Relaxed structures from a DFT study of Tl on Al's site at the intrinsic stacking fault on (111) in AlSb (F-43m)

They can include metastable forms, forms that only their symmetry keeps from distorting, and reference structures, such as a clean host or a free molecule. Many lattices were held, and may come from another functional. Learned potentials proposed many of the starting structures, and made any amorphous part.

A periodic cell with the fault and a point defect at one site (95 Al, 96 Sb and 1 Tl atoms), relaxed in r2SCAN:
192
Lattice="13.1117 -7.5701 0 0 15.1401 0 0 0 28.5801" pbc="T T T"
Sb 6.554 -3.785 2.654
Sb 10.928 -3.787 2.661
Sb 0 0 2.659
Sb 4.37 0 2.659
Sb 8.739 0 2.654
Sb 2.185 3.784 2.659
Sb 6.553 3.783 2.66
Sb 10.927 3.785 2.654
Sb -0.001 7.568 2.654
Sb 4.37 7.568 2.654
Sb 8.742 7.57 2.654
Sb 2.185 11.357 2.66
Al 8.739 -5.046 3.543
Al 6.556 -1.262 3.546
Al 10.924 -1.261 3.543
Al 8.743 2.524 3.543
Al 2.185 6.308 3.546
Al 6.558 6.309 3.543
Al 10.926 6.307 3.546
Al 0 10.091 3.543
Al 4.37 10.09 3.543
Al 2.185 -1.26 3.552
Al 0.002 2.522 3.552
Al 4.368 2.521 3.552
Sb 8.737 -5.044 6.217
Sb 2.185 -1.259 6.228
Sb 6.555 -1.261 6.221
Sb 10.922 -1.26 6.216
Sb 0.003 2.521 6.228
Sb 4.368 2.522 6.228
Sb 8.745 2.526 6.216
Sb 2.185 6.307 6.221
Sb 6.561 6.31 6.216
Sb 10.927 6.308 6.221
Sb 0.001 10.088 6.216
Sb 4.37 10.088 6.216
Al 10.921 -6.305 7.104
Al 8.74 -2.523 7.113
Al 13.106 -2.52 7.105
Al 2.185 1.261 7.134
Al 6.562 1.265 7.104
Al 10.926 1.261 7.11
Al 4.377 5.05 7.105
Al 8.743 5.047 7.112
Al 2.186 8.83 7.112
Al 6.556 8.831 7.11
Al 0 12.609 7.104
Al 4.371 12.609 7.104
Sb 10.916 -6.303 9.776
Sb 8.741 -2.523 9.788
Sb 13.103 -2.517 9.776
Sb 2.185 1.262 9.814
Sb 6.567 1.266 9.776
Sb 10.927 1.261 9.784
Sb 8.742 5.047 9.788
Sb 4.381 5.054 9.776
Sb 2.186 8.831 9.788
Sb 6.557 8.832 9.784
Sb -0.001 12.605 9.776
Sb 4.372 12.605 9.776
Al 6.558 -3.788 10.686
Al 10.926 -3.785 10.686
Al 4.391 -0.011 10.658
Al 8.745 0 10.686
Al 2.186 3.808 10.659
Al 6.557 3.785 10.686
Al 10.925 3.781 10.685
Al -0.001 7.573 10.686
Al 4.373 7.574 10.686
Al 8.738 7.57 10.686
Al 13.092 7.558 10.658
Al 2.186 11.354 10.686
Sb 4.505 -0.077 13.325
Sb 2.186 3.939 13.327
Sb 12.979 7.494 13.326
Sb 10.932 -3.788 13.375
Sb 8.766 -0.008 13.373
Sb 13.108 0.025 13.373
Sb 6.551 3.782 13.375
Sb 10.907 3.768 13.373
Sb 4.377 7.596 13.373
Sb 8.718 7.562 13.374
Sb 6.575 11.34 13.374
Sb 2.185 11.362 13.375
Al 8.748 -2.527 14.277
Al 13.094 -2.489 14.28
Tl 2.187 1.261 14.296
Al 6.595 1.26 14.28
Al 10.927 1.261 14.283
Al 8.735 5.043 14.277
Al 13.09 5.014 14.279
Al 4.389 5.082 14.28
Al 2.186 8.839 14.277
Al 6.557 8.833 14.284
Al 10.888 8.83 14.279
Al 4.391 12.584 14.28
Sb 10.925 -6.307 16.967
Sb 4.372 -2.524 16.967
Sb 8.742 -2.523 16.965
Sb 6.558 1.263 16.967
Sb 10.927 1.262 16.97
Sb 0 5.049 16.967
Sb 4.373 5.049 16.967
Sb 8.742 5.047 16.965
Sb 2.186 8.833 16.965
Sb 6.557 8.833 16.97
Sb 0 12.615 16.966
Sb 2.185 1.263 17.141
Al 6.558 -3.784 17.864
Al 10.926 -3.784 17.863
Al 4.395 -0.013 17.895
Al 8.742 0 17.864
Al 2.187 3.814 17.895
Al 6.558 3.786 17.863
Al 10.926 3.785 17.863
Al 0.002 7.572 17.863
Al 4.371 7.572 17.864
Al 8.741 7.57 17.864
Al 13.088 7.557 17.894
Al 2.186 11.355 17.863
Sb 6.558 -3.784 20.539
Sb 10.927 -3.785 20.538
Sb 8.743 -0.002 20.539
Sb 6.555 3.785 20.538
Sb 10.924 3.785 20.539
Sb 0.001 7.573 20.539
Sb 4.369 7.573 20.539
Sb 8.739 7.569 20.539
Sb 2.185 11.356 20.538
Sb 4.384 -0.008 20.565
Sb 2.185 3.801 20.565
Sb 13.097 7.562 20.564
Al 8.742 -5.048 21.43
Al 13.11 -5.046 21.434
Al 2.185 -1.263 21.434
Al 6.568 -1.267 21.447
Al 10.929 -1.261 21.43
Al 4.372 2.525 21.435
Al 8.74 2.522 21.43
Al 2.186 6.322 21.447
Al 6.554 6.309 21.43
Al 10.915 6.302 21.447
Al -0.001 10.096 21.429
Al 4.372 10.096 21.43
Sb 8.742 -5.048 24.106
Sb 13.11 -5.047 24.109
Sb 6.561 -1.265 24.119
Sb 10.928 -1.262 24.106
Sb 4.371 2.524 24.11
Sb 8.74 2.522 24.105
Sb 2.185 6.315 24.119
Sb 6.554 6.308 24.106
Sb 10.92 6.305 24.119
Sb -0.001 10.095 24.105
Sb 4.37 10.095 24.106
Sb 2.184 13.877 24.109
Al 10.925 -6.309 25
Al 4.371 -2.523 24.999
Al 8.747 -2.527 25.003
Al 2.185 1.262 24.998
Al 6.556 1.261 24.999
Al 10.926 1.262 24.995
Al 0 5.047 25
Al 4.37 5.047 24.999
Al 8.735 5.043 25.002
Al 2.185 8.838 25.002
Al 6.555 8.832 24.995
Al -0.001 12.616 24.999
Sb 10.926 -6.309 27.674
Sb 4.37 -2.524 27.674
Sb 8.744 -2.526 27.676
Sb 2.184 1.261 27.673
Sb 6.555 1.261 27.674
Sb 10.926 1.261 27.67
Sb -0.001 5.046 27.674
Sb 4.37 5.046 27.674
Sb 8.737 5.044 27.676
Sb 2.185 8.835 27.676
Sb 6.555 8.831 27.67
Sb 0 12.617 27.674
Al 6.555 -3.786 28.56
Al 10.928 -3.787 28.567
Al 0 0 28.564
Al 4.37 0 28.564
Al 8.741 -0.001 28.56
Al 2.185 3.784 28.564
Al 6.553 3.783 28.566
Al 10.926 3.784 28.56
Al -0.001 7.57 28.56
Al 4.37 7.57 28.56
Al 8.74 7.569 28.56
Al 2.185 11.357 28.566

A periodic cell with the fault and a point defect at one site (95 Al, 96 Sb and 1 Tl atoms), relaxed in r2SCAN:
192
Lattice="13.1117 -7.5701 0 0 15.1401 0 0 0 28.5801" pbc="T T T"
Sb 6.549 -3.781 2.647
Sb 6.565 3.789 2.647
Sb 0.001 7.561 2.647
Sb 10.927 -3.786 2.653
Sb 0.001 0 2.657
Sb 4.371 0 2.653
Sb 8.742 0 2.657
Sb 2.186 3.784 2.654
Sb 10.928 3.786 2.654
Sb 4.371 7.57 2.657
Sb 8.743 7.57 2.654
Sb 2.185 11.356 2.654
Al 8.733 -5.041 3.529
Al 2.186 -1.261 3.548
Al 6.555 -1.26 3.545
Al 10.927 -1.264 3.545
Al 0.001 2.523 3.547
Al 4.38 2.528 3.528
Al 8.745 2.524 3.545
Al 2.187 6.306 3.545
Al 6.558 6.31 3.545
Al 10.928 6.309 3.548
Al 0.001 10.083 3.529
Al 4.369 10.094 3.545
Sb 8.724 -5.037 6.2
Sb 2.186 -1.262 6.224
Sb 6.552 -1.26 6.221
Sb 10.926 -1.267 6.221
Sb 0 2.525 6.224
Sb 4.389 2.534 6.2
Sb 8.746 2.525 6.221
Sb 2.186 6.304 6.221
Sb 6.56 6.311 6.221
Sb 10.926 6.308 6.224
Sb 0 10.074 6.2
Sb 4.367 10.095 6.221
Al 10.908 -6.297 7.082
Al 4.37 -2.523 7.117
Al 8.737 -2.521 7.111
Al 2.206 1.274 7.081
Al 6.561 1.264 7.111
Al 10.927 1.256 7.111
Al 0.001 5.047 7.117
Al 4.375 5.05 7.111
Al 8.743 5.047 7.117
Al 2.185 8.827 7.111
Al 6.551 8.834 7.112
Al 0 12.595 7.083
Sb 10.792 -6.23 9.738
Sb 2.322 1.341 9.737
Sb 0 12.462 9.739
Sb 4.366 -2.521 9.793
Sb 8.72 -2.511 9.787
Sb 10.923 1.236 9.788
Sb 6.579 1.272 9.787
Sb 0 5.041 9.792
Sb 8.746 5.049 9.793
Sb 4.392 5.061 9.787
Sb 2.187 8.807 9.788
Sb 6.533 8.841 9.788
Al 6.548 -3.782 10.696
Al 10.905 -3.752 10.694
Tl 0.003 0.002 10.684
Al 4.411 0.002 10.695
Al 8.741 -0.001 10.693
Al 10.909 3.75 10.694
Al 2.207 3.819 10.695
Al 6.564 3.789 10.696
Al -0.001 7.561 10.696
Al 4.37 7.57 10.693
Al 8.703 7.572 10.695
Al 2.203 11.32 10.694
Sb 10.926 -3.785 13.382
Sb 4.37 -0.001 13.382
Sb 8.74 -0.002 13.381
Sb 2.185 3.786 13.382
Sb 6.555 3.784 13.383
Sb 10.925 3.784 13.382
Sb -0.001 7.57 13.383
Sb 4.369 7.57 13.381
Sb 8.74 7.569 13.382
Sb 2.184 11.355 13.381
Sb 6.555 11.354 13.383
Sb 13.11 -7.57 13.534
Al 10.905 -6.297 14.313
Al 8.741 -2.524 14.283
Al 2.204 1.272 14.312
Al 6.555 1.26 14.283
Al 10.924 1.261 14.283
Al -0.001 5.047 14.283
Al 4.369 5.047 14.283
Al 8.74 5.045 14.284
Al 13.11 5.024 14.313
Al 2.185 8.832 14.282
Al 6.555 8.83 14.283
Al 4.37 12.616 14.283
Sb 10.915 -6.302 16.994
Sb 4.368 -2.522 16.971
Sb 8.739 -2.523 16.971
Sb 2.196 1.268 16.993
Sb 6.558 1.262 16.97
Sb 10.926 1.259 16.97
Sb 0 5.044 16.971
Sb 4.372 5.048 16.97
Sb 8.743 5.048 16.971
Sb 2.185 8.83 16.97
Sb 6.554 8.832 16.971
Sb -0.001 12.604 16.993
Al 6.554 -3.784 17.864
Al 10.923 -3.778 17.874
Al 0 0 17.862
Al 4.378 -0.001 17.874
Al 8.741 0 17.864
Al 2.189 3.792 17.874
Al 6.557 3.786 17.864
Al 10.922 3.779 17.874
Al 0 7.568 17.864
Al 4.37 7.57 17.864
Al 8.733 7.569 17.875
Al 2.19 11.349 17.874
Sb 6.557 -3.786 20.539
Sb 10.926 -3.782 20.546
Sb 0 0 20.537
Sb 4.374 -0.002 20.546
Sb 8.741 0 20.539
Sb 2.186 3.788 20.546
Sb 6.556 3.785 20.539
Sb 10.924 3.783 20.546
Sb 0 7.57 20.539
Sb 4.371 7.57 20.539
Sb 8.738 7.568 20.547
Sb 2.189 11.353 20.546
Al 8.741 -5.047 21.432
Al 2.185 -1.262 21.429
Al 6.559 -1.263 21.433
Al 10.927 -1.258 21.433
Al 0 2.523 21.43
Al 4.371 2.523 21.432
Al 8.739 2.522 21.433
Al 2.186 6.311 21.433
Al 6.553 6.307 21.433
Al 10.928 6.309 21.43
Al 0 10.093 21.432
Al 4.374 10.092 21.433
Sb 8.742 -5.047 24.107
Sb 2.185 -1.261 24.104
Sb 6.559 -1.263 24.107
Sb 10.927 -1.26 24.107
Sb 0.001 2.522 24.104
Sb 4.372 2.523 24.107
Sb 8.74 2.522 24.107
Sb 2.186 6.31 24.107
Sb 6.555 6.307 24.107
Sb 10.928 6.309 24.105
Sb 0.001 10.093 24.107
Sb 4.373 10.092 24.107
Al 10.928 -6.309 24.996
Al 4.371 -2.523 24.991
Al 8.744 -2.523 24.997
Al 2.186 1.261 24.996
Al 6.556 1.26 24.997
Al 10.927 1.263 24.997
Al 0.001 5.046 24.991
Al 4.37 5.047 24.997
Al 8.743 5.047 24.992
Al 2.187 8.833 24.997
Al 6.558 8.831 24.998
Al 0.001 12.617 24.996
Sb 10.928 -6.309 27.671
Sb 4.37 -2.523 27.665
Sb 8.743 -2.523 27.672
Sb 2.186 1.262 27.671
Sb 6.557 1.261 27.672
Sb 10.927 1.262 27.672
Sb 0.001 5.045 27.665
Sb 4.371 5.047 27.672
Sb 8.744 5.048 27.665
Sb 2.187 8.832 27.671
Sb 6.557 8.831 27.672
Sb 0.001 12.617 27.671
Al 6.554 -3.783 28.554
Al 10.929 -3.785 28.559
Al 0.001 0 28.562
Al 4.371 -0.001 28.559
Al 8.742 0 28.562
Al 2.185 3.785 28.559
Al 6.56 3.787 28.554
Al 10.927 3.786 28.559
Al 0.001 7.567 28.554
Al 4.372 7.57 28.562
Al 8.743 7.569 28.559
Al 2.187 11.356 28.559

A periodic cell with the fault and a point defect at one site (95 Al, 96 Sb and 1 Tl atoms), relaxed in r2SCAN:
192
Lattice="13.1117 -7.5701 0 0 15.1401 0 0 0 28.5801" pbc="T T T"
Sb 6.561 -3.788 2.664
Sb 10.928 -3.786 2.662
Sb 0.001 -0.001 2.66
Sb 4.371 -0.001 2.662
Sb 8.742 -0.001 2.656
Sb 2.186 3.784 2.662
Sb 6.553 3.782 2.664
Sb 10.928 3.785 2.662
Sb 0.001 7.574 2.664
Sb 4.372 7.569 2.656
Sb 8.743 7.569 2.662
Sb 2.186 11.355 2.662
Al 6.558 -1.262 3.548
Al 10.927 -1.261 3.548
Al 8.742 2.522 3.548
Al 2.187 6.309 3.548
Al 6.556 6.308 3.547
Al 4.372 10.092 3.548
Al 8.745 -5.049 3.555
Al 2.186 -1.262 3.552
Al 0.001 2.522 3.552
Al 4.369 2.521 3.555
Al 10.928 6.308 3.552
Al 0.001 10.096 3.555
Sb 8.744 -5.049 6.229
Sb 2.186 -1.262 6.227
Sb 6.557 -1.261 6.221
Sb 10.926 -1.262 6.221
Sb 0.001 2.522 6.227
Sb 4.369 2.522 6.23
Sb 8.743 2.522 6.221
Sb 2.187 6.308 6.222
Sb 6.556 6.309 6.221
Sb 10.928 6.308 6.227
Sb 0.001 10.096 6.23
Sb 4.371 10.092 6.221
Al 10.93 -6.31 7.121
Al 4.373 -2.525 7.109
Al 8.741 -2.523 7.112
Al 2.184 1.26 7.122
Al 6.558 1.262 7.112
Al 10.927 1.26 7.112
Al 0.001 5.048 7.109
Al 4.373 5.047 7.112
Al 8.741 5.046 7.109
Al 2.186 8.83 7.112
Al 6.556 8.832 7.112
Al 0.001 12.619 7.121
Sb 10.929 -6.31 9.796
Sb 4.374 -2.525 9.782
Sb 8.739 -2.522 9.785
Sb 2.184 1.26 9.797
Sb 6.559 1.263 9.785
Sb 10.927 1.258 9.785
Sb 0 5.05 9.782
Sb 4.374 5.048 9.785
Sb 8.739 5.045 9.782
Sb 2.186 8.828 9.785
Sb 6.553 8.833 9.785
Sb 0.001 12.619 9.797
Al 6.557 -3.785 10.686
Al 10.926 -3.779 10.677
Al 0 0 10.707
Al 4.377 -0.003 10.676
Al 8.742 0 10.684
Al 2.186 3.791 10.677
Al 6.556 3.785 10.686
Al 10.922 3.782 10.677
Al 0.001 7.57 10.686
Al 4.371 7.57 10.684
Al 8.736 7.568 10.677
Al 2.191 11.351 10.677
Sb 13.11 -7.57 13.399
Sb 6.557 -3.786 13.373
Sb 10.924 -3.772 13.36
Sb 4.382 -0.005 13.36
Sb 8.741 0.001 13.37
Sb 2.186 3.797 13.36
Sb 6.554 3.784 13.373
Sb 10.915 3.778 13.36
Sb 0 7.571 13.373
Sb 4.37 7.569 13.37
Sb 8.729 7.565 13.36
Sb 2.196 11.347 13.36
Al 10.904 -6.296 14.244
Al 2.205 1.273 14.242
Al 0 12.592 14.243
Al 4.371 -2.524 14.272
Al 8.739 -2.52 14.274
Al 6.559 1.262 14.274
Al 10.925 1.259 14.274
Al -0.001 5.048 14.272
Al 4.371 5.049 14.274
Al 8.739 5.046 14.272
Al 2.187 8.828 14.274
Al 6.552 8.832 14.274
Sb 10.795 -6.233 16.911
Sb 2.319 1.339 16.91
Sb 0 12.465 16.911
Sb 4.366 -2.521 16.96
Sb 8.723 -2.506 16.962
Sb 10.922 1.239 16.962
Sb 6.579 1.27 16.962
Sb 0 5.042 16.96
Sb 8.745 5.05 16.96
Sb 4.388 5.063 16.962
Sb 2.191 8.808 16.962
Sb 6.533 8.84 16.962
Al 6.55 -3.781 17.859
Al 10.907 -3.752 17.86
Tl 0.002 0.001 17.873
Al 4.409 0 17.861
Al 8.742 0.001 17.866
Al 2.204 3.818 17.861
Al 6.562 3.789 17.859
Al 10.907 3.753 17.861
Al 0 7.564 17.859
Al 4.371 7.57 17.866
Al 8.703 7.57 17.861
Al 2.204 11.323 17.86
Sb 6.554 -3.783 20.535
Sb 10.924 -3.784 20.537
Sb 4.371 0.001 20.537
Sb 8.741 0.001 20.541
Sb 2.186 3.785 20.537
Sb 6.557 3.786 20.536
Sb 10.927 3.784 20.537
Sb 0 7.568 20.535
Sb 4.37 7.57 20.541
Sb 8.739 7.572 20.537
Sb 2.185 11.354 20.537
Sb 0 0 20.711
Al 8.739 -5.045 21.429
Al 6.556 -1.261 21.431
Al 10.927 -1.261 21.431
Al 4.372 2.524 21.429
Al 8.741 2.524 21.432
Al 2.185 6.308 21.431
Al 6.556 6.308 21.431
Al 0 10.091 21.429
Al 4.371 10.094 21.431
Al 2.209 -1.276 21.464
Al -0.001 2.551 21.464
Al 10.901 6.295 21.463
Sb 8.741 -5.047 24.105
Sb 2.2 -1.27 24.134
Sb 6.557 -1.264 24.108
Sb 10.928 -1.26 24.108
Sb 0 2.539 24.135
Sb 4.371 2.523 24.105
Sb 8.739 2.523 24.108
Sb 2.184 6.31 24.108
Sb 6.555 6.306 24.108
Sb 10.913 6.3 24.134
Sb 0 10.093 24.105
Sb 4.373 10.093 24.108
Al 10.925 -6.307 25.003
Al 4.383 -2.53 25.016
Al 8.744 -2.523 24.998
Al 2.187 1.262 25.003
Al 6.555 1.26 24.998
Al 10.926 1.264 24.998
Al 4.369 5.046 24.998
Al 8.73 5.04 25.016
Al 0 5.06 25.017
Al 2.187 8.833 24.998
Al 6.557 8.83 24.998
Al 0 12.614 25.003
Sb 10.927 -6.308 27.678
Sb 4.378 -2.528 27.688
Sb 8.743 -2.524 27.673
Sb 2.187 1.262 27.678
Sb 6.555 1.26 27.673
Sb 10.927 1.263 27.673
Sb 4.37 5.045 27.673
Sb 8.736 5.043 27.688
Sb 0.001 5.053 27.688
Sb 2.186 8.833 27.673
Sb 6.558 8.83 27.673
Sb 0.001 12.615 27.678
Al 6.563 -3.789 28.571
Al 10.927 -3.785 28.568
Al 0.001 0 28.565
Al 4.372 -0.001 28.568
Al 8.742 0 28.562
Al 2.186 3.785 28.568
Al 6.551 3.781 28.571
Al 10.927 3.785 28.568
Al 0.001 7.577 28.571
Al 4.372 7.57 28.562
Al 8.742 7.569 28.568
Al 2.187 11.354 28.568

A periodic cell with the fault and a point defect at one site (95 Al, 96 Sb and 1 Tl atoms), relaxed in r2SCAN:
192
Lattice="13.1117 -7.5701 0 0 15.1401 0 0 0 28.5801" pbc="T T T"
Al 4.393 -0.013 0.018
Al 2.186 3.809 0.018
Al 13.091 7.557 0.018
Sb 6.559 -3.786 2.663
Sb 10.928 -3.786 2.66
Sb 4.385 -0.008 2.689
Sb 8.743 -0.002 2.663
Sb 2.186 3.799 2.689
Sb 6.556 3.784 2.661
Sb 10.926 3.784 2.663
Sb 0.002 7.571 2.663
Sb 4.371 7.571 2.663
Sb 8.741 7.568 2.663
Sb 13.1 7.562 2.689
Sb 2.186 11.355 2.661
Al 8.743 -5.049 3.552
Al 6.568 -1.269 3.571
Al 10.929 -1.262 3.553
Al -0.001 2.524 3.558
Al 4.373 2.524 3.559
Al 8.741 2.521 3.553
Al 2.187 6.32 3.571
Al 6.555 6.308 3.553
Al 10.917 6.302 3.571
Al 0 10.094 3.553
Al 4.373 10.094 3.553
Al 2.186 13.876 3.558
Sb 8.743 -5.048 6.228
Sb 2.186 -1.263 6.233
Sb 6.562 -1.265 6.243
Sb 10.928 -1.263 6.228
Sb 0 2.523 6.233
Sb 4.372 2.523 6.233
Sb 8.741 2.522 6.228
Sb 2.186 6.314 6.243
Sb 6.556 6.307 6.228
Sb 10.921 6.305 6.242
Sb 0.001 10.094 6.228
Sb 4.371 10.094 6.228
Al 10.926 -6.309 7.122
Al 4.372 -2.524 7.122
Al 8.747 -2.527 7.126
Al 2.186 1.261 7.121
Al 6.558 1.261 7.123
Al 10.927 1.261 7.117
Al 0 5.047 7.122
Al 4.372 5.047 7.123
Al 8.737 5.043 7.125
Al 2.186 8.837 7.126
Al 6.557 8.831 7.117
Al 0 12.616 7.122
Sb 10.927 -6.308 9.796
Sb 4.37 -2.523 9.796
Sb 8.743 -2.525 9.798
Sb 2.185 1.262 9.795
Sb 6.556 1.262 9.796
Sb 10.927 1.262 9.791
Sb 0 5.046 9.796
Sb 4.371 5.046 9.796
Sb 8.739 5.045 9.798
Sb 2.185 8.834 9.798
Sb 6.556 8.832 9.791
Sb 0.001 12.617 9.796
Al 6.556 -3.786 10.689
Al 10.928 -3.786 10.695
Al 0 0 10.691
Al 4.371 0 10.691
Al 8.742 0.001 10.689
Al 2.186 3.785 10.691
Al 6.555 3.784 10.695
Al 10.927 3.784 10.689
Al -0.001 7.57 10.689
Al 4.372 7.57 10.689
Al 8.741 7.571 10.689
Al 2.186 11.356 10.695
Sb 10.925 -3.784 13.379
Sb 0 0.001 13.377
Sb 4.369 0.001 13.377
Sb 8.741 0.003 13.375
Sb 13.109 -0.001 13.375
Sb 2.185 3.785 13.377
Sb 6.556 3.786 13.38
Sb 10.928 3.784 13.374
Sb 4.372 7.569 13.374
Sb 8.74 7.573 13.374
Sb 2.185 11.354 13.38
Sb 6.553 11.354 13.375
Al 10.926 -6.309 14.276
Al 4.37 -2.523 14.276
Al 8.737 -2.521 14.27
Al 2.185 1.262 14.279
Al 6.555 1.261 14.276
Al 10.926 1.262 14.277
Al 0 5.047 14.276
Al 4.369 5.047 14.276
Al 8.744 5.049 14.27
Al 2.185 8.828 14.27
Al 6.555 8.832 14.277
Al -0.001 12.617 14.276
Sb 10.927 -6.307 16.961
Sb 4.369 -2.523 16.961
Sb 8.731 -2.517 16.954
Sb 2.185 1.262 16.966
Sb 6.555 1.263 16.961
Sb 10.927 1.262 16.964
Sb -0.001 5.046 16.961
Sb 4.371 5.046 16.961
Sb 8.75 5.053 16.953
Sb 2.185 8.821 16.954
Sb 6.556 8.832 16.964
Sb 0.001 12.618 16.961
Al 10.916 -3.778 17.838
Al 6.566 3.792 17.839
Al 2.185 11.344 17.838
Al 6.553 -3.784 17.856
Al -0.001 0 17.858
Al 4.371 0 17.858
Al 8.74 0.003 17.856
Al 2.185 3.786 17.858
Al 10.929 3.786 17.856
Al -0.001 7.568 17.856
Al 4.372 7.568 17.856
Al 8.743 7.573 17.856
Sb 6.552 -3.783 20.531
Sb 10.908 -3.774 20.508
Sb -0.001 0 20.534
Sb 4.371 0 20.533
Sb 8.738 0.004 20.531
Sb 2.185 3.786 20.534
Sb 6.574 3.796 20.508
Sb 10.931 3.786 20.531
Sb -0.001 7.567 20.531
Sb 4.372 7.566 20.531
Sb 8.744 7.574 20.531
Sb 2.186 11.334 20.508
Al 8.737 -5.044 21.422
Al 13.091 -5.035 21.39
Al 6.556 -1.261 21.425
Al 10.922 -1.259 21.422
Al 4.391 2.535 21.389
Al 8.745 2.526 21.422
Al 2.186 6.309 21.425
Al 6.561 6.311 21.422
Al 10.926 6.308 21.425
Al 0 10.089 21.422
Al 4.371 10.089 21.422
Al 2.185 13.854 21.39
Sb 12.98 -4.971 24.047
Sb 4.505 2.6 24.046
Sb 2.185 13.725 24.046
Sb 6.552 -1.259 24.102
Sb 10.908 -1.247 24.099
Sb 8.765 2.532 24.099
Sb 13.109 2.498 24.099
Sb 2.186 6.303 24.102
Sb 6.576 6.324 24.099
Sb 10.932 6.311 24.102
Sb 4.375 10.069 24.099
Sb 8.719 10.103 24.099
Al 8.736 -2.519 24.996
Al 13.093 -2.491 24.995
Tl 2.188 1.262 24.995
Al 6.595 1.262 24.996
Al 10.927 1.262 24.998
Al 13.094 5.013 24.996
Al 4.391 5.08 24.996
Al 8.749 5.05 24.996
Al 2.186 8.824 24.996
Al 6.557 8.832 24.998
Al 10.889 8.833 24.996
Al 4.389 12.583 24.996
Sb 10.927 -6.308 27.673
Sb 4.371 -2.525 27.673
Sb 8.74 -2.523 27.672
Sb 6.556 1.262 27.673
Sb 10.927 1.261 27.675
Sb 0 5.046 27.673
Sb 4.372 5.045 27.673
Sb 8.744 5.047 27.672
Sb 2.186 8.829 27.672
Sb 6.557 8.831 27.675
Sb 0.002 12.615 27.673
Sb 2.186 1.261 27.835
Al 6.556 -3.785 28.566
Al 10.926 -3.784 28.565
Al 8.742 0 28.566
Al 6.559 3.786 28.565
Al 10.928 3.785 28.566
Al 0.001 7.569 28.567
Al 4.372 7.569 28.566
Al 8.743 7.57 28.566
Al 2.187 11.352 28.565
